Relaxed surfaces of Rb3CuSe2 (R-3c)

Miller indices refer to the conventional cell with roughly a = 9.4 Å, c = 18.3 Å. A slab's termination, or an adsorbate's site, needn't be the most stable one. Unless it was free, the lattice is the bulk crystal's, which may come from another functional.

A (11-20) slab (6 Cu, 18 Rb and 12 Se atoms), relaxed in r2SCAN+rVV10:
36
Lattice="8.0358 0 0 -2.6492 11.9757 0 0 0 29.1738" pbc="T T F"
Rb 2.031 8.982 8.248
Rb 0.994 1.38 8.71
Rb 5.717 4.608 8.71
Se 5.795 1.456 9.85
Se 0.916 4.531 9.85
Cu 4.089 0.023 9.952
Cu 2.623 5.965 9.952
Se 4.337 7.406 10.007
Se -0.275 10.558 10.007
Rb -0.528 7.313 11.282
Rb 4.59 10.651 11.282
Rb 3.356 2.994 11.913
Rb -0.662 2.994 12.555
Rb 3.528 7.279 13.304
Rb 0.534 10.685 13.304
Cu 0 0 14.587
Se 1.661 1.503 14.562
Se 5.05 4.484 14.562
Cu -1.325 5.988 14.587
Se 0.337 7.491 14.611
Se 3.725 10.472 14.611
Rb 4.853 1.291 15.87
Rb 1.858 4.697 15.87
Rb -1.987 8.982 16.619
Rb 2.031 8.982 17.261
Rb 0.796 1.325 17.892
Rb 5.915 4.663 17.892
Se 5.662 1.418 19.167
Se 1.05 4.57 19.167
Cu 2.764 6.011 19.222
Cu 1.298 11.953 19.222
Se 4.471 7.444 19.324
Se -0.409 10.519 19.324
Rb -0.331 7.367 20.464
Rb 4.393 10.596 20.464
Rb 3.356 2.994 20.926

A (01-12) slab (4 Cu, 12 Rb and 8 Se atoms), relaxed in r2SCAN+rVV10:
24
Lattice="8.0358 0 0 0 9.2662 0 0 0 27.8757" pbc="T T F"
Rb 4.197 6.253 8.471
Se 6.922 4.404 9.386
Rb 6.351 1.092 9.57
Se 3.196 9.148 9.601
Rb 1.985 2.96 9.826
Cu 5.303 4.42 10.921
Cu 1.494 9.131 11.058
Rb 0.396 5.933 12.081
Se 3.569 4.611 12.327
Rb 4.633 7.898 12.401
Se 7.804 0.004 12.49
Rb 5.98 2.617 13.818
Rb 2.012 2.016 14.058
Se 0.188 4.629 15.385
Se 4.422 0.022 15.548
Rb 3.359 6.001 15.475
Rb 7.596 7.966 15.795
Cu 6.498 4.769 16.817
Cu 2.689 0.213 16.955
Rb 6.007 1.673 18.049
Rb 1.64 3.541 18.305
Se 4.796 4.752 18.274
Se 1.069 0.229 18.49
Rb 3.794 7.646 19.404

A (21-31) slab (8 Cu, 24 Rb and 16 Se atoms), relaxed in r2SCAN+rVV10 with the first 20 atoms held:
48
Lattice="8.0358 0 0 0.0441 18.5514 0 0 0 28.5102" pbc="T T F"
Cu 0 0 12.133
Se 1.671 1.444 12.506
Rb 3.547 7.38 12.679
Se 5.04 4.354 13.256
Rb 0.706 15.152 13.326
Rb 0.515 10.671 13.528
Cu 6.711 5.798 13.629
Rb 4.872 0.926 13.73
Rb 4.724 14.996 13.932
Se 0.347 7.242 14.001
Rb 1.84 4.216 14.578
Se 3.715 10.152 14.752
Cu 5.387 11.596 15.124
Se 7.058 13.04 15.497
Rb 0.854 0.425 15.67
Se 2.391 15.95 16.247
Rb 6.049 8.197 16.317
Rb 5.858 3.716 16.519
Cu 4.062 17.394 16.62
Rb 2.222 12.522 16.721
Rb 1.647 9.95 8.1
Se 0.93 5.451 9.054
Cu 2.55 6.949 9.359
Se 4.145 8.489 9.637
Rb 6.327 14.449 9.722
Rb 3.459 3.842 10.247
Se 7.745 11.493 10.384
Rb 3.095 17.536 10.519
Rb 7.305 7.871 10.609
Cu 1.43 12.886 10.692
Rb 7.415 3.378 10.973
Se 3.13 14.304 11.051
Rb 4.513 11.2 11.483
Se 6.366 17.158 11.793
Rb 2.062 8.02 16.873
Se 5.666 0.265 17.093
Rb 7.207 15.86 17.189
Se 1.03 3.276 17.764
Cu 2.699 4.732 18.141
Rb 6.23 11.824 18.539
Se 4.456 6.011 18.661
Rb 3.664 1.859 19.209
Se 7.817 9.041 19.274
Rb 3.2 15.248 19.431
Cu 1.411 10.564 19.6
Rb 7.726 5.75 19.68
Se 3.107 12.017 19.92
Rb 4.402 8.873 20.475
